Relaxed structures from a DFT study of interstitial H near the interface of SiO2 on the polar faces of 4H-SiC

They can include metastable forms and reference structures, such as a clean host or a free molecule. Learned potentials proposed many of the starting structures, and made any amorphous part.

A periodic cell (C91H9O63Si120, charge -1), relaxed in r2SCAN:
283
Lattice="11.0972 0 0 -0.4268 11.089 0 -0.8096 0.6209 25.9901" pbc="T T T"
C 4.034 4.654 0.501
C 3.137 7.651 0.615
C 7.938 1.08 0.732
C 4.918 1.645 0.655
C 0.928 5.336 0.695
C 6.122 6.89 0.731
C 8.255 9.049 0.719
C 10.825 0.15 0.77
C 1.86 2.41 0.758
C 9.978 3.095 0.805
C 7.001 3.917 0.802
C 0.148 8.315 0.802
C 5.279 9.837 0.784
C 2.291 10.585 0.753
C 9.085 6.097 0.92
Si 3.604 2.917 1.225
Si 2.71 5.876 1.152
Si 5.712 5.156 1.304
Si 4.847 8.107 1.337
Si 1.855 8.836 1.331
Si 7.015 10.346 1.263
Si 1.433 0.69 1.376
Si 6.578 2.205 1.358
Si 0.571 3.618 1.367
Si 8.709 4.406 1.391
Si 10.764 6.591 1.385
Si 7.846 7.316 1.375
Si 9.959 9.526 1.374
Si 4.009 11.061 1.362
Si 9.607 1.408 1.492
C 2.726 5.864 3.119
C 6.569 2.17 3.247
C 3.598 2.918 3.161
C 5.702 5.133 3.207
C 4.846 8.097 3.224
C 1.879 8.826 3.227
C 7.007 10.337 3.194
C 4.009 11.054 3.244
C 1.446 0.69 3.26
C 9.576 1.408 3.333
C 0.595 3.634 3.256
C 8.704 4.359 3.288
C -0.243 6.593 3.276
C 7.827 7.363 3.272
C 9.976 9.544 3.261
Si 5.288 3.408 3.841
Si 2.315 4.147 3.809
Si 4.422 6.362 3.819
Si 1.462 7.089 3.834
Si 6.561 8.598 3.846
Si 6.147 0.45 3.859
Si 3.161 1.199 3.851
Si 0.185 1.92 3.91
Si 8.276 2.654 3.897
Si 10.414 4.869 3.88
Si 7.42 5.618 3.856
Si 9.554 7.819 3.879
Si 3.576 9.325 3.862
Si 0.593 10.045 3.872
Si 8.702 10.771 3.893
C 5.293 3.397 5.748
C 2.325 4.142 5.731
C 4.433 6.361 5.731
C 1.475 7.09 5.744
C 6.148 0.433 5.758
C 3.164 1.19 5.76
C 0.181 1.914 5.793
C 8.276 2.641 5.783
C 10.425 4.866 5.771
C 7.421 5.612 5.756
C 9.566 7.823 5.773
C 6.562 8.588 5.751
C 3.584 9.321 5.762
C 0.602 10.046 5.774
C 8.703 10.77 5.781
Si 1.462 0.684 6.397
Si 9.56 1.409 6.385
Si 6.567 2.152 6.378
Si 3.594 2.909 6.381
Si 0.621 3.646 6.374
Si 8.709 4.375 6.369
Si 5.711 5.127 6.359
Si 2.743 5.861 6.375
Si -0.234 6.594 6.364
Si 7.845 7.345 6.358
Si 4.862 8.084 6.371
Si 1.887 8.812 6.384
Si 9.991 9.545 6.393
Si 6.995 10.295 6.397
Si 4.017 11.041 6.386
C 5.712 5.124 8.249
C -0.226 6.594 8.249
C 7.849 7.345 8.242
C 1.465 0.682 8.293
C 9.565 1.403 8.263
C 6.567 2.139 8.266
C 3.599 2.898 8.287
C 0.631 3.64 8.26
C 8.718 4.369 8.254
C 2.745 5.854 8.281
C 4.87 8.076 8.271
C 1.892 8.809 8.281
C 9.999 9.548 8.284
C 7.002 10.294 8.293
C 4.02 11.033 8.289
Si 6.98 3.87 8.839
Si 9.15 6.125 8.827
Si 7.863 0.93 8.917
Si 4.87 1.664 8.938
Si 1.897 2.413 8.923
Si 10.027 3.118 8.851
Si 4.02 4.621 8.916
Si 1.04 5.358 8.909
Si 6.151 6.843 8.888
Si 3.174 7.577 8.916
Si 0.185 8.312 8.901
Si 8.285 9.057 8.902
Si 5.296 9.796 8.921
Si 2.318 10.534 8.914
Si -0.676 11.277 8.909
C 10.044 3.101 10.717
C 6.977 3.855 10.694
C 9.155 6.125 10.68
C 7.872 0.93 10.832
C 1.9 2.416 10.834
C 4.03 4.617 10.828
C 1.044 5.349 10.824
C 6.158 6.837 10.789
C 3.184 7.575 10.826
C 0.186 8.303 10.796
C 8.29 9.051 10.8
C 5.303 9.791 10.828
C 2.319 10.531 10.807
C -0.675 11.281 10.806
C 4.872 1.657 10.871
Si 8.725 4.361 11.108
Si 1.466 0.682 11.413
Si 5.764 5.099 11.393
Si -0.264 6.567 11.4
Si 7.875 7.305 11.39
Si 1.89 8.805 11.423
Si 10.007 9.549 11.401
Si 7.017 10.283 11.44
Si 9.581 1.432 11.459
Si 6.599 2.17 11.454
Si 3.595 2.908 11.5
Si 0.597 3.628 11.46
Si 2.757 5.851 11.458
Si 4.894 8.066 11.464
Si 4.015 11.004 11.479
C 8.736 4.339 12.834
C 1.476 0.679 13.273
C 5.813 5.081 13.275
C -0.287 6.535 13.304
C 7.899 7.272 13.288
C 1.877 8.798 13.301
C 10.015 9.56 13.274
C 7.024 10.276 13.327
C 9.583 1.453 13.447
C 6.617 2.175 13.393
C 0.563 3.628 13.42
C 2.781 5.862 13.368
C 4.918 8.056 13.409
C 4.019 10.981 13.402
C 3.582 2.922 13.464
Si 7.633 5.44 13.806
Si 8.353 2.881 13.893
Si 10.192 4.795 13.861
Si 4.554 6.3 13.929
Si 1.417 7.074 13.905
Si 9.595 7.815 13.851
Si 0.618 10.046 13.893
Si 8.728 10.775 13.942
Si 6.173 0.418 13.957
Si 3.165 1.148 13.963
Si 0.227 1.875 14.004
Si 5.346 3.412 13.968
Si 2.25 4.194 14.045
Si 6.661 8.525 13.966
Si 3.558 9.216 14.037
C 8.715 4.412 15.159
H 1.254 7.147 15.352
O 9.54 7.938 15.483
O 0.678 10.211 15.541
O 2.971 1.026 15.596
O 5.514 3.622 15.601
O 4.806 6.167 15.559
O 6.988 8.552 15.6
O 8.731 10.507 15.576
O 5.665 11.458 15.573
O 0.445 1.659 15.666
O 2.017 4.466 15.665
O 3.341 8.933 15.658
Si 8.485 8.993 16.139
Si 1.549 0.541 16.229
H 8.694 4.45 16.244
Si 5.208 4.918 16.526
Si 6.278 0.663 17.132
H 10.443 1.712 17.093
Si 2.419 5.12 17.1
O 2.441 6.736 17.093
Si 3.101 8.223 17.113
O 7.501 1.697 17.302
O 3.907 4.582 17.421
O 6.311 5.271 17.647
O 4.94 1.365 17.718
O 8.758 8.916 17.704
O 4.567 8.125 17.779
O 1.258 11.488 17.825
O 10.061 1.46 17.946
O 6.136 10.324 17.855
O 2.128 9.092 18.07
O 1.53 4.537 18.317
Si 8.65 2.083 18.374
O 8.747 3.709 18.453
Si 5.608 9.001 18.637
O 8.983 6.419 18.668
Si 8.418 7.921 18.931
Si 1.508 10.311 18.939
Si 4.617 2.146 19.1
O 6.803 7.994 19.055
O 3.051 2.512 19.157
Si 5.941 4.982 19.244
O 5.545 3.422 19.348
Si 8.762 4.999 19.439
Si 1.962 3.607 19.593
O 0.079 10.001 19.61
O 8.216 1.399 19.776
H 4.899 5.865 19.755
O 4.87 9.509 19.965
O 0.614 2.882 20.119
O 7.297 5.145 20.117
O 2.533 10.645 20.172
O 5.015 1.119 20.271
O 9.094 8.515 20.254
O 9.893 4.754 20.551
Si 4.093 10.727 20.669
O 2.597 4.499 20.811
Si -0.957 9.62 20.795
Si -0.408 3.51 21.227
Si 8.727 1.103 21.282
O 9.28 10.892 21.316
O 1.431 6.683 21.574
O 9.635 2.389 21.701
O -0.104 8.912 21.974
Si 1.814 5.172 22.075
O 7.392 0.912 22.204
O 4.572 10.636 22.211
O 0.567 4.136 22.369
Si 0.446 7.52 22.572
O -0.689 6.403 22.823
Si 5.652 11.519 23.069
O 2.589 5.411 23.47
O 5.206 1.559 23.791
O 1.25 7.844 23.943
O 8.824 4.572 24.126
Si 9.741 5.96 24.226
O 9.729 2.117 24.336
O 4.222 3.713 24.277
O 5.067 6.039 24.326
O 3.946 8.254 24.287
O 6.637 8.288 24.315
O 2.308 10.131 24.313
O 8.693 10.45 24.344
O 6.173 10.685 24.33
O -0.027 11.345 24.323
O 2.637 1.612 24.367
O 8.924 7.298 24.523
Si 3.704 5.173 24.622
Si 4.102 2.207 24.759
Si 2.434 8.582 24.754
Si 10.029 0.616 24.897
Si 5.301 7.553 24.862
Si 7.328 9.689 24.857
Si 1.472 11.363 24.901
Si 8.772 3.224 25.063
O 7.412 2.218 25.325
O -0.09 5.685 25.256
H 8.447 7.106 25.434
H 0.971 3.04 25.652
H 6.232 4.528 25.699
H -0.7 8.888 25.696
H 4.437 10.463 25.681

A periodic cell (C91H9O63Si120, net moment 1 μB), relaxed in r2SCAN:
283
Lattice="11.0972 0 0 -0.4268 11.089 0 -0.8096 0.6209 25.9901" pbc="T T T"
C 4.073 4.632 0.504
C 4.944 1.631 0.645
C 3.182 7.623 0.625
C 7.972 1.038 0.734
C 0.983 5.298 0.725
C 6.17 6.86 0.699
C 8.288 9.024 0.699
C 10.862 0.109 0.76
C 1.897 2.379 0.756
C 10.025 3.049 0.782
C 7.044 3.887 0.775
C 9.195 6.064 0.812
C 0.195 8.286 0.8
C 5.315 9.813 0.78
C 2.329 10.557 0.755
Si 3.637 2.895 1.232
Si 2.765 5.85 1.168
Si 6.607 2.172 1.345
Si 5.75 5.127 1.292
Si 7.865 7.318 1.35
Si 4.889 8.082 1.33
Si 1.907 8.816 1.34
Si 7.045 10.318 1.267
Si 1.471 0.658 1.376
Si 0.617 3.576 1.38
Si 8.749 4.314 1.388
Si -0.214 6.582 1.433
Si 9.995 9.497 1.374
Si 4.045 11.04 1.359
Si 9.645 1.362 1.491
C 2.762 5.84 3.124
C 6.606 2.148 3.233
C 3.632 2.896 3.161
C 5.74 5.109 3.193
C 7.887 7.316 3.233
C 4.89 8.069 3.215
C 1.917 8.803 3.229
C 7.046 10.309 3.189
C 4.046 11.033 3.239
C 1.48 0.666 3.257
C 9.614 1.385 3.327
C 0.63 3.606 3.26
C 8.747 4.353 3.261
C -0.21 6.569 3.287
C 10.012 9.518 3.256
Si 5.321 3.384 3.841
Si 2.352 4.123 3.82
Si 4.46 6.338 3.822
Si 1.509 7.069 3.85
Si 6.603 8.568 3.835
Si 6.183 0.426 3.859
Si 3.196 1.176 3.855
Si 0.222 1.893 3.918
Si 8.31 2.63 3.889
Si 10.457 4.841 3.89
Si 7.45 5.591 3.853
Si 9.594 7.801 3.887
Si 3.618 9.304 3.863
Si 0.631 10.024 3.878
Si 8.738 10.748 3.896
C 5.325 3.378 5.743
C 2.355 4.123 5.734
C 7.454 5.593 5.746
C 4.466 6.341 5.728
C 1.505 7.071 5.747
C 6.602 8.563 5.736
C 6.182 0.415 5.753
C 3.196 1.171 5.759
C 0.213 1.895 5.794
C 8.309 2.629 5.77
C 10.455 4.847 5.77
C 9.597 7.805 5.771
C 3.619 9.302 5.759
C 0.633 10.027 5.774
C 8.736 10.753 5.779
Si 1.493 0.667 6.405
Si 9.591 1.393 6.388
Si 6.598 2.136 6.379
Si 3.625 2.891 6.388
Si 0.652 3.627 6.383
Si 8.74 4.359 6.375
Si 5.742 5.109 6.363
Si 2.775 5.842 6.383
Si -0.204 6.576 6.374
Si 7.877 7.325 6.365
Si 4.896 8.065 6.373
Si 1.919 8.796 6.391
Si 10.022 9.53 6.401
Si 7.027 10.276 6.397
Si 4.049 11.024 6.391
C 5.739 5.111 8.248
C 7.874 7.332 8.242
C 1.491 0.67 8.295
C 9.589 1.391 8.262
C 6.594 2.127 8.264
C 3.626 2.885 8.288
C 0.656 3.628 8.262
C 8.743 4.357 8.253
C 2.771 5.841 8.283
C -0.2 6.582 8.251
C 4.899 8.064 8.269
C 1.919 8.797 8.283
C 10.023 9.535 8.286
C 7.027 10.28 8.29
C 4.047 11.021 8.29
Si 7.005 3.858 8.844
Si 9.174 6.114 8.834
Si 7.886 0.918 8.921
Si 4.895 1.652 8.944
Si 1.922 2.401 8.93
Si 10.051 3.107 8.857
Si 4.046 4.609 8.923
Si 1.065 5.347 8.917
Si 6.176 6.831 8.895
Si 3.201 7.566 8.922
Si 0.21 8.301 8.908
Si 8.309 9.046 8.91
Si 5.321 9.784 8.927
Si 2.344 10.523 8.921
Si -0.652 11.266 8.914
C 10.063 3.096 10.72
C 6.997 3.849 10.696
C 9.174 6.12 10.684
C 7.89 0.923 10.833
C 1.919 2.41 10.837
C 4.05 4.61 10.832
C 1.063 5.344 10.828
C 6.178 6.83 10.794
C 3.204 7.568 10.83
C 0.205 8.296 10.8
C 8.308 9.046 10.806
C 5.321 9.784 10.833
C 2.339 10.525 10.811
C -0.656 11.275 10.807
C 4.892 1.651 10.874
Si 8.744 4.355 11.115
Si 1.484 0.676 11.421
Si 5.783 5.093 11.401
Si -0.246 6.562 11.41
Si 7.893 7.3 11.401
Si 1.908 8.8 11.43
Si 10.025 9.544 11.409
Si 9.599 1.426 11.463
Si 6.617 2.164 11.461
Si 3.613 2.902 11.509
Si 0.616 3.622 11.467
Si 2.776 5.844 11.466
Si 4.913 8.061 11.474
Si 7.032 10.28 11.451
Si 4.033 10.998 11.488
C 8.75 4.34 12.84
C 1.488 0.678 13.279
C 5.826 5.081 13.283
C -0.274 6.535 13.313
C 7.912 7.272 13.299
C 1.889 8.797 13.306
C 10.028 9.559 13.28
C 7.032 10.28 13.341
C 9.596 1.453 13.444
C 6.631 2.177 13.395
C 0.576 3.627 13.423
C 2.794 5.859 13.373
C 4.93 8.055 13.419
C 4.031 10.981 13.411
C 3.594 2.921 13.473
Si 7.647 5.439 13.815
Si 8.367 2.88 13.898
Si 10.207 4.794 13.868
Si 4.565 6.299 13.938
Si 1.432 7.074 13.912
Si 9.607 7.816 13.865
Si 0.629 10.046 13.901
Si 8.74 10.779 13.945
Si 6.18 0.428 13.976
Si 3.175 1.147 13.975
Si 0.237 1.875 14.007
Si 5.359 3.412 13.976
Si 6.673 8.528 13.979
Si 3.568 9.217 14.046
Si 2.259 4.196 14.056
C 8.73 4.408 15.166
H 1.272 7.148 15.359
O 9.549 7.95 15.497
O 0.684 10.214 15.549
O 6.064 0.436 15.593
O 2.971 1.029 15.608
O 5.52 3.622 15.61
O 4.801 6.163 15.569
O 6.999 8.567 15.614
O 8.745 10.524 15.579
O 0.442 1.662 15.67
O 2.006 4.479 15.675
O 3.339 8.943 15.665
Si 8.497 9.013 16.149
Si 1.545 0.547 16.237
H 8.71 4.449 16.252
Si 5.196 4.912 16.535
H 10.408 1.748 17.104
Si 2.41 5.131 17.113
O 2.454 6.748 17.11
Si 3.091 8.244 17.125
Si 6.231 0.747 17.155
O 7.454 1.789 17.321
O 3.891 4.567 17.426
O 6.289 5.281 17.663
O 8.768 8.964 17.716
O 4.893 1.445 17.763
O 4.554 8.177 17.797
O 1.238 11.507 17.839
O 6.1 10.403 17.868
O 10.02 1.524 17.962
O 2.102 9.105 18.077
O 1.509 4.579 18.339
Si 8.612 2.153 18.39
O 8.735 3.775 18.522
Si 5.594 9.067 18.642
O 8.963 6.483 18.704
Si 8.403 7.988 18.949
Si 1.49 10.325 18.95
O 6.791 8.064 19.055
Si 4.566 2.214 19.158
O 3.004 2.601 19.288
Si 5.897 5.037 19.259
O 5.504 3.481 19.418
Si 8.715 5.078 19.489
Si 1.892 3.701 19.662
H 4.844 5.932 19.734
O 0.073 10.018 19.653
O 8.16 1.454 19.781
O 4.869 9.565 19.983
O 7.241 5.232 20.142
O 0.537 2.994 20.204
O 2.516 10.666 20.18
O 4.975 1.168 20.313
O 9.059 8.587 20.285
O 9.815 4.871 20.648
Si 4.068 10.766 20.682
Si -0.996 9.696 20.822
O 2.444 4.651 20.886
Si 8.674 1.168 21.281
Si -0.507 3.603 21.3
O 9.261 10.99 21.312
H 3.98 7.326 21.467
O 9.527 2.478 21.731
O 1.058 6.7 21.755
O -0.217 9.033 22.081
O 7.358 0.93 22.215
Si 1.661 5.251 22.18
O 4.531 10.659 22.233
O 0.419 4.221 22.502
Si 0.205 7.642 22.759
Si 5.632 11.52 23.073
O 9.975 6.801 23.204
O 2.538 5.513 23.516
O 5.23 1.569 23.834
O 1.154 7.917 24.049
O 8.845 4.461 24.098
O 4.119 3.7 24.223
O 9.778 2.032 24.317
O 5.091 5.989 24.311
O 3.95 8.184 24.272
O 6.69 8.245 24.277
O 2.399 10.116 24.333
O 8.721 10.375 24.331
O 6.172 10.652 24.312
O 0.011 11.237 24.331
O 2.631 1.584 24.366
Si 9.602 5.878 24.471
Si 3.69 5.176 24.609
Si 4.085 2.204 24.751
Si 5.334 7.512 24.82
Si 2.453 8.561 24.766
Si 7.329 9.669 24.836
Si 1.51 11.318 24.902
Si 9.644 11.625 24.886
Si 8.81 3.122 25.044
O 7.457 2.14 25.324
O -0.082 5.664 25.284
O 8.559 6.764 25.354
H 1.006 3.012 25.651
H 6.266 4.496 25.67
H -0.635 8.86 25.694
H 4.473 10.445 25.678

A periodic cell (C91H9O63Si120, net moment 1 μB), relaxed in r2SCAN:
283
Lattice="11.0972 0 0 -0.4268 11.089 0 -0.8096 0.6209 25.9901" pbc="T T T"
C 4.068 4.631 0.491
C 4.937 1.638 0.648
C 3.181 7.633 0.612
C 7.971 1.048 0.736
C 1.898 2.388 0.75
C 0.985 5.301 0.737
C 6.163 6.866 0.705
C 8.283 9.044 0.701
C 10.861 0.118 0.754
C 10.017 3.064 0.761
C 7.033 3.895 0.768
C 9.18 6.073 0.814
C 0.189 8.297 0.788
C 5.312 9.823 0.782
C 2.324 10.571 0.755
Si 3.634 2.899 1.239
Si 2.777 5.857 1.174
Si 5.731 5.126 1.306
Si 4.879 8.095 1.345
Si 1.905 8.828 1.337
Si 7.034 10.335 1.296
Si 1.464 0.675 1.385
Si 6.594 2.178 1.353
Si 0.613 3.567 1.389
Si 8.736 4.303 1.379
Si -0.205 6.598 1.429
Si 7.843 7.347 1.366
Si 9.995 9.516 1.383
Si 4.04 11.051 1.367
Si 9.651 1.37 1.497
C 2.757 5.843 3.119
C 6.596 2.151 3.231
C 3.621 2.899 3.164
C 8.741 4.357 3.247
C 5.732 5.112 3.195
C 7.882 7.318 3.231
C 4.88 8.076 3.218
C 1.91 8.804 3.222
C 7.038 10.308 3.198
C 4.04 11.039 3.241
C 1.475 0.667 3.26
C 9.603 1.393 3.327
C 0.621 3.612 3.256
C -0.226 6.576 3.272
C 10.005 9.527 3.257
Si 5.313 3.383 3.84
Si 2.34 4.127 3.821
Si 4.45 6.343 3.818
Si 1.501 7.068 3.844
Si 6.59 8.575 3.836
Si 6.177 0.428 3.863
Si 3.187 1.176 3.86
Si 0.213 1.895 3.907
Si 8.299 2.626 3.889
Si 10.451 4.843 3.885
Si 7.441 5.588 3.854
Si 9.588 7.808 3.886
Si 3.609 9.31 3.867
Si 0.628 10.027 3.88
Si 8.726 10.759 3.897
C 5.313 3.374 5.742
C 2.345 4.119 5.732
C 7.444 5.59 5.743
C 4.455 6.336 5.725
C 1.493 7.067 5.74
C 6.593 8.556 5.735
C 6.172 0.411 5.755
C 3.186 1.166 5.762
C 0.203 1.891 5.788
C 8.299 2.629 5.768
C 10.443 4.845 5.764
C 9.586 7.803 5.767
C 3.608 9.297 5.76
C 0.623 10.023 5.773
C 8.727 10.75 5.778
Si 1.483 0.664 6.402
Si 9.582 1.392 6.385
Si 6.588 2.133 6.378
Si 3.614 2.887 6.387
Si 0.641 3.623 6.378
Si 8.729 4.357 6.373
Si 5.73 5.105 6.36
Si 2.762 5.838 6.38
Si -0.215 6.573 6.37
Si 7.867 7.322 6.364
Si 4.886 8.06 6.371
Si 1.908 8.793 6.389
Si 10.013 9.528 6.399
Si 7.017 10.273 6.395
Si 4.038 11.02 6.392
C 5.728 5.11 8.246
C -0.212 6.581 8.248
C 7.864 7.33 8.241
C 1.479 0.669 8.294
C 9.578 1.391 8.26
C 6.582 2.126 8.263
C 3.614 2.885 8.289
C 0.644 3.627 8.259
C 8.732 4.357 8.252
C 2.76 5.84 8.28
C 4.888 8.062 8.268
C 1.908 8.794 8.282
C 10.012 9.534 8.286
C 7.016 10.277 8.288
C 4.036 11.019 8.291
Si 6.993 3.857 8.842
Si 9.163 6.113 8.832
Si 7.875 0.916 8.917
Si 4.883 1.651 8.943
Si 1.91 2.4 8.927
Si 10.04 3.106 8.854
Si 4.035 4.608 8.92
Si 1.053 5.345 8.912
Si 6.165 6.83 8.892
Si 3.189 7.564 8.919
Si 0.198 8.3 8.905
Si 8.298 9.045 8.908
Si 5.31 9.783 8.924
Si 2.332 10.522 8.918
Si -0.664 11.265 8.912
C 10.05 3.096 10.717
C 6.984 3.849 10.695
C 9.161 6.119 10.683
C 7.877 0.922 10.831
C 1.907 2.409 10.835
C 4.037 4.61 10.83
C 1.051 5.343 10.825
C 6.166 6.829 10.792
C 3.192 7.567 10.827
C 0.193 8.295 10.798
C 8.295 9.045 10.804
C 5.309 9.783 10.831
C 2.326 10.524 10.809
C -0.669 11.273 10.806
C 4.88 1.65 10.873
Si 8.731 4.354 11.113
Si 1.471 0.675 11.416
Si 5.77 5.092 11.399
Si -0.259 6.561 11.406
Si 7.881 7.299 11.398
Si 1.895 8.799 11.425
Si 10.012 9.542 11.405
Si 7.02 10.278 11.447
Si 9.586 1.425 11.458
Si 6.605 2.164 11.457
Si 3.6 2.901 11.504
Si 0.602 3.621 11.462
Si 2.763 5.843 11.461
Si 4.901 8.059 11.47
Si 4.021 10.997 11.483
C 8.736 4.338 12.839
C 1.474 0.676 13.275
C 5.812 5.079 13.283
C -0.288 6.533 13.311
C 7.898 7.27 13.299
C 1.875 8.795 13.302
C 10.013 9.557 13.278
C 7.019 10.278 13.339
C 9.581 1.452 13.44
C 6.617 2.175 13.394
C 0.562 3.625 13.418
C 2.78 5.857 13.371
C 4.916 8.053 13.417
C 4.017 10.979 13.408
C 3.58 2.92 13.471
Si 7.634 5.437 13.813
Si 8.353 2.877 13.895
Si 10.193 4.792 13.865
Si 4.55 6.297 13.934
Si 1.418 7.072 13.907
Si 9.594 7.814 13.863
Si 0.615 10.043 13.894
Si 8.727 10.777 13.942
Si 6.166 0.426 13.97
Si 3.161 1.146 13.969
Si 0.221 1.874 13.999
Si 5.345 3.411 13.972
Si 6.658 8.526 13.976
Si 3.553 9.215 14.039
Si 2.244 4.193 14.05
C 8.717 4.405 15.164
H 1.257 7.148 15.354
O 9.534 7.949 15.497
O 0.667 10.211 15.544
O 6.053 0.426 15.589
O 2.954 1.029 15.603
O 5.504 3.62 15.609
O 4.779 6.161 15.568
O 6.982 8.566 15.613
O 8.73 10.523 15.578
O 0.42 1.661 15.665
O 1.988 4.474 15.672
O 3.322 8.941 15.66
Si 8.481 9.011 16.143
Si 1.525 0.548 16.223
H 8.698 4.446 16.25
Si 5.175 4.91 16.531
Si 6.205 0.747 17.146
H 10.381 1.735 17.102
Si 2.389 5.127 17.106
O 2.43 6.743 17.112
Si 3.069 8.239 17.113
O 7.432 1.783 17.324
O 3.87 4.564 17.426
O 4.868 1.465 17.735
O 6.263 5.279 17.667
O 8.742 8.962 17.716
O 4.53 8.169 17.792
O 1.21 11.51 17.826
O 6.056 10.41 17.882
O 9.999 1.526 17.968
O 2.078 9.103 18.065
O 1.486 4.576 18.336
Si 8.587 2.147 18.392
O 8.705 3.769 18.535
Si 5.559 9.063 18.641
O 8.93 6.48 18.709
Si 8.374 7.988 18.946
Si 1.457 10.325 18.926
Si 4.537 2.215 19.135
O 6.763 8.07 19.062
O 2.97 2.584 19.276
Si 5.86 5.04 19.259
O 5.462 3.485 19.427
Si 8.678 5.076 19.492
O 0.037 10.015 19.627
Si 1.865 3.689 19.651
H 4.813 5.939 19.733
O 8.136 1.445 19.784
O 4.82 9.541 19.985
O 7.204 5.231 20.148
O 0.506 2.996 20.204
O 2.473 10.672 20.162
O 4.957 1.154 20.273
O 9.034 8.581 20.288
O 9.774 4.872 20.659
Si 4.025 10.764 20.653
Si 10.08 9.696 20.805
O 2.43 4.623 20.883
Si 8.647 1.159 21.282
Si -0.54 3.602 21.296
O 9.24 10.983 21.314
O 9.498 2.473 21.731
O 1.077 6.692 21.74
O -0.215 9.035 22.055
O 7.33 0.91 22.221
Si 1.657 5.232 22.173
O 4.464 10.678 22.209
O 0.385 4.235 22.5
Si 0.241 7.658 22.73
Si 5.591 11.489 23.053
O 9.992 6.818 23.183
O 2.537 5.476 23.509
O 5.236 1.51 23.894
O 1.192 7.926 24.015
O 8.864 4.445 24.055
O 4.176 3.693 24.212
O 6.109 10.494 24.215
O 9.794 2.043 24.308
O 5.078 6.007 24.297
O 3.986 8.245 24.257
O 2.402 10.141 24.323
O 8.7 10.413 24.317
O 0.012 11.232 24.326
O 2.623 1.608 24.36
Si 9.684 5.809 24.389
O 6.808 8.14 24.356
Si 3.69 5.152 24.611
Si 4.085 2.202 24.768
H 7.784 7.265 24.781
Si 2.469 8.591 24.764
Si 5.3 7.509 24.853
Si 7.335 9.713 24.859
Si 1.511 11.338 24.907
Si 9.657 11.642 24.893
Si 8.806 3.11 25.041
O 7.463 2.124 25.308
O -0.079 5.702 25.282
O 8.541 6.718 25.283
H 1.012 3.018 25.645
H 6.247 4.485 25.664
H -0.63 8.886 25.682
H 4.467 10.463 25.681
